Relaxed structures: I4/mmm K2MgH4(001) on C2/m Al2O3(100)

2 cells of K2MgH4(001) on 2 of Al2O3(100), with [110] along [001]; the film is strained by +3.0% and −0.5% in the plane and −0.4% along its normal. The learned potential PET-MAD placed the film on the substrate, for up to three pairs of terminations. DFT then relaxed up to 6 Å on each side of the interface, with the rest of the substrate held and the rest of the film rigid, and the same atoms of each slab alone.

The interface (32 Al, 24 H, 12 K, 6 Mg and 48 O atoms), relaxed in r2SCAN+rVV10:
122
Lattice="0 5.6097 0 -5.8057 0 0 0 0 53.76" pbc="T T F"
O -4.354 1.139 6.552
O -1.451 1.139 6.552
O -4.355 4.311 6.577
O -1.452 4.311 6.577
Al -2.902 5.534 6.81
Al 0 5.534 6.81
Al -4.354 2.719 7.39
Al -1.451 2.719 7.39
O -5.805 2.703 8.405
O -2.902 2.703 8.405
O -5.805 5.559 8.629
O -2.902 5.559 8.629
Al -4.354 5.522 9.596
Al -1.451 5.522 9.596
Al -5.805 2.798 10.287
Al -2.902 2.798 10.287
O -4.354 3.965 10.38
O -1.451 3.965 10.38
O -4.353 1.454 10.485
O -1.451 1.454 10.485
O -2.903 2.636 12.233
O 0 2.636 12.233
O -2.903 0.106 12.361
O 0 0.106 12.361
Al -4.354 1.284 12.403
Al -1.451 1.284 12.403
Al -2.903 4.162 13.171
Al 0 4.162 13.171
O -4.354 4.113 14.153
O -1.451 4.113 14.153
O -4.354 1.406 14.262
O -1.451 1.406 14.262
Al -2.903 1.357 15.243
Al 0 1.357 15.243
Al -4.354 4.235 16.012
Al -1.451 4.235 16.012
O -2.903 5.413 16.053
O 0 5.413 16.053
O -2.903 2.883 16.181
O 0 2.883 16.181
O -4.354 4.061 17.935
O -1.451 4.061 17.935
O -4.354 1.531 18.063
O -1.451 1.531 18.063
Al -2.903 2.709 18.105
Al 0 2.709 18.105
Al -4.354 5.587 18.873
Al -1.451 5.587 18.873
O -2.903 5.538 19.855
O 0 5.538 19.855
O -2.903 2.831 19.963
O 0 2.831 19.963
Al -4.354 2.782 20.945
Al -1.451 2.782 20.945
Al -2.903 0.05 21.713
Al 0 0.05 21.713
O -4.354 1.228 21.755
O -1.451 1.228 21.755
O -4.354 4.308 21.883
O -1.451 4.308 21.883
O -2.892 5.485 23.639
O -0.011 5.485 23.639
O -2.893 2.965 23.753
O -0.009 2.965 23.753
Al -4.354 4.13 23.812
Al -1.451 4.141 23.824
Al -2.865 1.411 24.552
Al -0.036 1.411 24.552
O -4.354 1.375 25.457
O -1.451 1.379 25.586
O -4.353 4.237 25.674
O -1.451 4.235 25.712
Al -5.79 4.217 26.689
Al -2.918 4.217 26.69
Al -4.354 1.402 27.22
O -5.764 0.158 27.577
O -2.943 0.159 27.578
Al -1.451 1.404 27.567
O -5.764 2.653 27.551
O -2.943 2.652 27.552
H -1.448 1.419 29.436
K -1.441 4.22 29.824
K -4.341 1.408 30.122
H -4.343 4.21 30.133
H -2.851 0.046 31.988
H -0.03 0.046 31.987
H -2.851 2.776 31.991
H -0.03 2.776 31.99
Mg -4.343 4.214 31.966
Mg -1.441 1.412 32.094
K -4.343 1.411 33.929
H -4.343 4.217 33.943
K -1.44 4.216 33.904
H -1.44 1.411 34.043
H -4.34 1.413 36.695
K -1.439 1.411 36.745
K -4.341 4.216 36.745
H -1.437 4.218 36.695
H -5.792 0.005 38.685
H -2.891 0.01 38.687
Mg -4.342 1.411 38.686
H -5.794 2.815 38.687
H -2.889 2.81 38.685
Mg -1.44 4.216 38.686
K -1.439 1.411 40.626
K -4.342 4.216 40.626
H -4.341 1.412 40.677
H -1.438 4.217 40.677
K -4.346 1.408 43.436
H -1.438 1.412 43.365
H -4.34 4.217 43.365
K -1.444 4.213 43.436
H -5.791 0.008 45.336
H -2.89 0.004 45.332
Mg -1.44 1.407 45.349
H -5.793 2.809 45.332
H -2.888 2.813 45.336
Mg -4.343 4.212 45.349
K -4.344 1.406 47.271
H -1.443 1.406 47.322
H -4.346 4.21 47.322
K -1.441 4.21 47.271

The strained slab of I4/mmm K2MgH4(001) alone (24 H, 12 K and 6 Mg atoms), relaxed in r2SCAN+rVV10:
42
Lattice="0 5.6097 0 -5.8057 0 0 0 0 30.72" pbc="T T F"
H -1.434 1.411 6.729
H -4.337 4.217 6.732
K -4.334 1.414 6.784
K -1.432 4.219 6.782
H -5.787 0.014 8.713
H -2.881 0.011 8.716
Mg -1.431 1.415 8.698
H -5.785 2.816 8.716
H -2.884 2.819 8.714
Mg -4.333 4.22 8.699
K -4.335 1.417 10.608
K -1.433 4.222 10.61
H -1.429 1.419 10.682
H -4.332 4.223 10.682
H -4.333 1.42 13.364
K -1.431 1.419 13.414
K -4.334 4.224 13.414
H -1.43 4.225 13.364
H -5.785 0.013 15.354
H -2.884 0.018 15.355
Mg -4.335 1.419 15.355
H -5.786 2.823 15.355
H -2.882 2.818 15.354
Mg -1.432 4.223 15.355
H -4.333 1.42 17.346
K -1.432 1.419 17.295
K -4.334 4.224 17.295
H -1.431 4.224 17.346
H -1.43 1.42 20.034
H -4.333 4.224 20.034
K -4.339 1.416 20.105
K -1.436 4.221 20.105
H -5.784 0.016 22.005
H -2.883 0.012 22.001
Mg -1.433 1.415 22.018
H -5.786 2.817 22.001
H -2.881 2.821 22.005
Mg -4.336 4.22 22.018
K -4.337 1.413 23.94
K -1.434 4.218 23.94
H -1.436 1.413 23.991
H -4.338 4.218 23.991
